Relaxed structures: Ga5P3Se3

In Ga5P3Se3, every P atom was replaced by N or Sb. Each began in the structure of Ga5P3Se3, and the atoms and the lattice relaxed within its symmetry.

Ga5P3Se3 (Pmm2), relaxed in r2SCAN (VASP):
{"group": "Pmm2", "cell": {"a": 3.861, "b": 11.582, "c": 5.507}, "sites": [["Ga", "1a", 0, 0, 0.9997], ["Ga", "2g", 0, 0.3365, 0.0086], ["Ga", "2h", 0.5, 0.1631, 0.4968], ["P", "1c", 0.5, 0, 0.7514], ["P", "2g", 0, 0.1666, 0.2491], ["Se", "1b", 0, 0.5, 0.2595], ["Se", "2h", 0.5, 0.3412, 0.7304]]}

Ga5P3Se3 (Pmm2), relaxed in PBEsol (VASP):
{"group": "Pmm2", "cell": {"a": 3.844, "b": 11.521, "c": 5.47}, "sites": [["Ga", "1a", 0, 0, 0.0003], ["Ga", "2g", 0, 0.3375, 0.0082], ["Ga", "2h", 0.5, 0.1643, 0.4974], ["P", "1c", 0.5, 0, 0.7514], ["P", "2g", 0, 0.1672, 0.2486], ["Se", "1b", 0, 0.5, 0.2678], ["Se", "2h", 0.5, 0.3454, 0.7262]]}

Ga5P3Se3 (Pmm2), relaxed in BEEF-vdW (VASP):
{"group": "Pmm2", "cell": {"a": 3.916, "b": 11.747, "c": 5.584}, "sites": [["Ga", "1a", 0, 0, 0.9992], ["Ga", "2g", 0, 0.3363, 0.0095], ["Ga", "2h", 0.5, 0.163, 0.4965], ["P", "1c", 0.5, 0, 0.7513], ["P", "2g", 0, 0.1662, 0.249], ["Se", "1b", 0, 0.5, 0.262], ["Se", "2h", 0.5, 0.3421, 0.729]]}

Ga5N3Se3 (Pmm2), relaxed in PBEsol (VASP):
{"group": "Pmm2", "cell": {"a": 3.419, "b": 10.677, "c": 4.831}, "sites": [["Ga", "1a", 0, 0, 0.972], ["Ga", "2g", 0, 0.3055, 0.0551], ["Ga", "2h", 0.5, 0.138, 0.4686], ["N", "1c", 0.5, 0, 0.7389], ["N", "2g", 0, 0.1413, 0.2426], ["Se", "1b", 0, 0.5, 0.3053], ["Se", "2h", 0.5, 0.3328, 0.7158]]}

Ga5N3Se3 (Pmm2), relaxed in BEEF-vdW (VASP):
{"group": "Pmm2", "cell": {"a": 3.494, "b": 10.86, "c": 4.948}, "sites": [["Ga", "1a", 0, 0, 0.9731], ["Ga", "2g", 0, 0.3057, 0.0534], ["Ga", "2h", 0.5, 0.1377, 0.4691], ["N", "1c", 0.5, 0, 0.7374], ["N", "2g", 0, 0.1419, 0.2422], ["Se", "1b", 0, 0.5, 0.2998], ["Se", "2h", 0.5, 0.33, 0.7204]]}

Ga5Sb3Se3 (Pmm2), relaxed in BEEF-vdW (VASP):
{"group": "Pmm2", "cell": {"a": 4.246, "b": 12.671, "c": 6.115}, "sites": [["Ga", "1a", 0, 0, 0.0238], ["Ga", "2g", 0, 0.3473, 0.9813], ["Ga", "2h", 0.5, 0.179, 0.5198], ["Sb", "1c", 0.5, 0, 0.7598], ["Sb", "2g", 0, 0.1797, 0.2559], ["Se", "1b", 0, 0.5, 0.2103], ["Se", "2h", 0.5, 0.3453, 0.7363]]}
